Relaxed structures from a DFT study of the reaction Rh(acac)(CO)2* → Rh(CH3C(O)CHC(CH2)O)(CO)2* + H* on Rh(111) precovered with 23.5 B per nm²

They can include metastable forms and reference structures, such as a clean host or a free molecule. Learned potentials proposed many of the starting structures, and made any amorphous part.

A slab (B37Rh100), relaxed in rev-vdW-DF2 with the first 50 atoms held:
137
Lattice="13.4753 0 0 -6.7377 11.67 0 0 0 25" pbc="T T F"
Rh 0 1.556 6
Rh 2.695 1.556 6
Rh 5.39 1.556 6
Rh 8.085 1.556 6
Rh 10.78 1.556 6
Rh -1.347 3.89 6
Rh 1.348 3.89 6
Rh 4.043 3.89 6
Rh 6.738 3.89 6
Rh 9.433 3.89 6
Rh -2.695 6.224 6
Rh 0 6.224 6
Rh 2.695 6.224 6
Rh 5.39 6.224 6
Rh 8.085 6.224 6
Rh -4.043 8.558 6
Rh -1.347 8.558 6
Rh 1.348 8.558 6
Rh 4.043 8.558 6
Rh 6.738 8.558 6
Rh -5.39 10.892 6
Rh -2.695 10.892 6
Rh 0 10.892 6
Rh 2.695 10.892 6
Rh 5.39 10.892 6
Rh 1.348 0.778 8.2
Rh 4.043 0.778 8.2
Rh 6.738 0.778 8.2
Rh 9.433 0.778 8.2
Rh 12.128 0.778 8.2
Rh 0 3.112 8.2
Rh 2.695 3.112 8.2
Rh 5.39 3.112 8.2
Rh 8.085 3.112 8.2
Rh 10.78 3.112 8.2
Rh -1.347 5.446 8.2
Rh 1.348 5.446 8.2
Rh 4.043 5.446 8.2
Rh 6.738 5.446 8.2
Rh 9.433 5.446 8.2
Rh -2.695 7.78 8.2
Rh 0 7.78 8.2
Rh 2.695 7.78 8.2
Rh 5.39 7.78 8.2
Rh 8.085 7.78 8.2
Rh -4.043 10.114 8.2
Rh -1.347 10.114 8.2
Rh 1.348 10.114 8.2
Rh 4.043 10.114 8.2
Rh 6.738 10.114 8.2
Rh 4.02 2.341 10.347
Rh 6.76 2.338 10.326
Rh -5.378 9.335 10.332
Rh 0 9.347 10.343
Rh 6.727 11.642 10.342
Rh 2.695 0.002 10.425
Rh 5.373 0.007 10.357
Rh 10.778 0.004 10.396
Rh -1.342 2.336 10.364
Rh 1.349 2.337 10.382
Rh 9.427 2.337 10.373
Rh -0.003 4.671 10.386
Rh 2.687 4.67 10.364
Rh 5.39 4.667 10.385
Rh 8.078 4.675 10.364
Rh 10.774 4.672 10.367
Rh -1.36 7.009 10.374
Rh 1.337 7.005 10.374
Rh 4.047 6.994 10.377
Rh 6.726 7.001 10.361
Rh 9.433 6.993 10.386
Rh -2.674 9.349 10.41
Rh 2.696 9.34 10.361
Rh 5.391 9.331 10.353
Rh 1.345 11.667 10.377
Rh -0.01 1.481 12.507
Rh 5.381 1.651 12.451
Rh 8.084 1.622 12.61
Rh 10.77 1.587 12.632
Rh 4.035 3.919 12.562
Rh 6.741 3.899 12.649
Rh 9.407 3.863 12.602
Rh 0.042 6.186 12.581
Rh 2.723 6.25 12.612
Rh 8.078 6.201 12.57
Rh -4.022 8.532 12.572
Rh 4.01 8.524 12.57
Rh 6.745 8.533 12.585
Rh 1.392 8.565 12.595
Rh -5.442 10.83 12.611
Rh -0.1 10.999 12.62
Rh -1.353 3.859 12.732
Rh -1.33 8.561 12.718
Rh 5.389 10.839 12.71
Rh 2.691 1.491 12.849
Rh 5.364 6.215 12.79
Rh -2.714 6.261 12.8
Rh 2.68 10.964 12.81
Rh 1.362 3.833 12.881
Rh -2.751 10.884 13.005
B -0.169 2.923 14.018
B 0.025 9.478 13.984
B 10.662 4.514 14.12
B 5.037 0.528 14.162
B 2.835 4.812 14.212
B 1.361 5.624 14.219
B -5.235 9.186 14.179
B 6.971 0.655 14.27
B 11.892 0.663 14.315
B 4.327 2.263 14.34
B -1.346 5.315 14.304
B 9.182 5.266 14.251
B 5.595 7.955 14.328
B 2.915 9.404 14.264
B 1.408 0.503 14.422
B 6.414 4.924 14.426
B 4.677 9.268 14.437
B 1.145 10.725 14.368
B 4.18 10.82 14.444
B 8.625 0.649 14.478
B 10.22 0.726 14.514
B -1.387 7.097 14.498
B 0.268 7.828 14.492
B -2.595 8.164 14.452
B -3.5 9.479 14.509
B -4.487 10.793 14.518
B 2.711 2.916 14.614
B 7.454 7.768 14.558
B -0.119 1.328 14.726
B 1.26 2.228 14.682
B 6.322 6.548 14.709
B 5.879 1.78 14.848
B 5.679 3.437 14.755
B 4.054 3.892 14.818
B 7.907 6.112 14.773
B 1.383 9.051 14.848
B -0.03 6.215 14.87
